Relaxed crystal structures

Fe13Rh3 (P4/mmm), relaxed in r2SCAN:
{"group": "P4/mmm", "cell": {"a": 5.83, "c": 5.824}, "sites": [["Fe", "1a", 0, 0, 0], ["Fe", "2e", 0, 0.5, 0.5], ["Fe", "2f", 0, 0.5, 0], ["Fe", "8r", 0.2476, 0.2476, 0.2475], ["Rh", "1b", 0, 0, 0.5], ["Rh", "1c", 0.5, 0.5, 0], ["Rh", "1d", 0.5, 0.5, 0.5]]}

Fe3Pd13 (Amm2), relaxed in r2SCAN:
{"group": "Amm2", "cell": {"a": 7.696, "b": 7.646, "c": 7.918}, "sites": [["Fe", "2a", 0, 0, 0], ["Fe", "4c", 0.2609, 0, 0.2768], ["Pd", "2a", 0, 0, 0.5184], ["Pd", "2b", 0.5, 0, 0.0245], ["Pd", "2b", 0.5, 0, 0.5183], ["Pd", "4c", 0.2399, 0, 0.7696], ["Pd", "4d", 0, 0.2255, 0.2617], ["Pd", "4e", 0.5, 0.2477, 0.2713], ["Pd", "8f", 0.2445, 0.2418, 0.0205]]}

Fe3Pd13 (P4/mmm), relaxed in r2SCAN:
{"group": "P4/mmm", "cell": {"a": 3.879, "c": 15.448}, "sites": [["Fe", "1b", 0, 0, 0.5], ["Fe", "2g", 0, 0, 0.2493], ["Pd", "1a", 0, 0, 0], ["Pd", "1c", 0.5, 0.5, 0], ["Pd", "1d", 0.5, 0.5, 0.5], ["Pd", "2h", 0.5, 0.5, 0.2526], ["Pd", "4i", 0, 0.5, 0.1304], ["Pd", "4i", 0, 0.5, 0.3761]]}
